Relaxed structures: AlSb/In0.625Ga0.375As0.4375Sb0.5625 on AlSb(001)

Each layer is strained to the substrate's lattice, and an alloy is one quasirandom cell.

Bulk In0.625Ga0.375As0.4375Sb0.5625, strained in its (001) plane (7 As, 6 Ga, 10 In and 9 Sb atoms), relaxed in r2SCAN+rVV10:
32
Lattice="8.7186 0 0 0 8.7186 0 0 0 12.3583" pbc="T T T"
Ga 4.266 0.013 0.637
In 4.276 4.317 0.62
In 0.112 4.416 0.719
In 0.094 8.661 0.751
As 2.328 8.699 2.173
Sb 6.403 8.692 2.18
As 2.23 4.389 2.275
Sb 6.521 4.396 2.3
In 2.246 2.155 3.677
In 2.312 6.575 3.802
In 6.506 2.13 3.89
In 6.39 6.602 4.02
Sb 0.078 2.062 5.426
Sb 0.052 6.657 5.493
Sb 4.305 2.183 5.552
As 4.282 6.569 5.603
Ga 4.325 4.459 6.943
In 0.004 4.326 7.032
Ga 4.253 8.655 7.009
Ga 0.131 0.037 7.093
Sb 6.521 0.042 8.456
As 2.221 0.054 8.472
Sb 2.302 4.295 8.586
Sb 6.393 4.307 8.58
Ga 2.309 2.041 9.971
Ga 6.374 2.122 10.074
In 2.212 6.659 10.072
In 6.506 6.582 10.205
Sb 0.023 2.157 11.391
As 4.299 2.038 11.5
As 0.048 6.556 11.565
As 4.307 6.651 11.665

A superlattice of the two layers (24 Al, 10 As, 7 Ga, 17 In and 38 Sb atoms), relaxed in r2SCAN:
96
Lattice="8.7186 0 0 0 8.7186 0 0 0 37.0255" pbc="T T T"
Al 4.332 4.471 0.822
Al 4.335 8.611 0.817
Al 0.03 4.37 0.85
Al 0.028 8.707 0.882
Sb 6.532 4.383 2.338
Sb 6.524 8.697 2.349
Sb 2.19 4.384 2.397
Sb 2.2 8.696 2.405
Al 2.2 2.183 3.897
Al 6.521 2.183 3.858
Al 2.178 6.538 3.945
Al 6.546 6.537 3.904
Sb 4.37 2.181 5.432
Sb 8.71 2.18 5.394
Sb 4.372 6.537 5.445
Sb 8.711 6.54 5.449
Al 4.364 0.002 6.965
Al 8.716 0.013 6.953
Al 8.716 4.347 6.951
Al 4.365 4.357 6.965
Sb 2.176 0.003 8.489
Sb 6.545 0.003 8.491
Sb 2.177 4.356 8.484
Sb 6.544 4.356 8.487
Al 2.177 2.182 10.021
Al 6.543 2.182 10.014
Al 2.176 6.536 10.018
Al 6.544 6.536 10.012
Sb 4.366 2.181 11.535
Sb 4.365 6.538 11.542
Sb 8.713 2.188 11.55
Sb 8.713 6.529 11.553
Al 4.369 0.006 13.065
Al 8.709 0.002 13.064
Al 4.371 4.354 13.068
Al 8.705 4.356 13.101
Sb 2.178 0.01 14.568
Sb 6.541 0.009 14.61
Sb 2.195 4.35 14.591
Sb 6.52 4.351 14.645
Al 2.181 2.171 16.121
Al 2.194 6.548 16.083
Al 6.53 2.164 16.185
Al 6.519 6.555 16.152
Sb 0.028 6.535 17.588
Sb 4.324 2.107 17.687
Sb 0.026 2.188 17.661
Sb 4.324 6.609 17.656
In 4.298 4.371 19.322
In 0.103 8.683 19.341
Ga 4.255 8.704 19.254
In 0.09 4.4 19.364
As 2.32 8.683 20.786
Sb 6.407 8.67 20.776
As 2.213 4.403 20.911
Sb 6.536 4.409 20.98
In 2.254 2.152 22.284
In 2.291 6.578 22.435
In 6.5 2.103 22.499
In 6.407 6.624 22.663
Sb 0.078 2.052 24.023
Sb 0.055 6.664 24.136
Sb 4.305 2.179 24.161
As 4.28 6.576 24.21
Ga 4.324 4.462 25.543
In 8.718 4.313 25.634
Ga 4.251 8.656 25.615
Ga 0.137 0.049 25.708
Sb 6.521 0.046 27.05
As 2.225 0.058 27.07
Sb 2.301 4.291 27.18
Sb 6.389 4.306 27.179
Ga 2.313 2.037 28.559
Ga 6.37 2.119 28.663
In 2.212 6.663 28.657
In 6.506 6.587 28.793
Sb 0.025 2.152 29.96
As 4.296 2.03 30.079
As 0.05 6.564 30.143
As 4.305 6.665 30.249
In 4.263 4.313 31.52
Ga 4.267 0.021 31.592
In 0.126 4.413 31.624
In 0.094 8.666 31.685
As 2.316 8.71 33.117
Sb 6.414 8.707 33.128
As 2.233 4.373 33.184
Sb 6.517 4.379 33.154
In 2.226 2.165 34.625
In 2.306 6.559 34.696
In 6.524 2.173 34.806
In 6.396 6.553 34.88
Sb 0.064 2.164 36.399
Sb 0.04 6.554 36.366
Sb 4.317 2.185 36.463
As 4.299 6.539 36.464
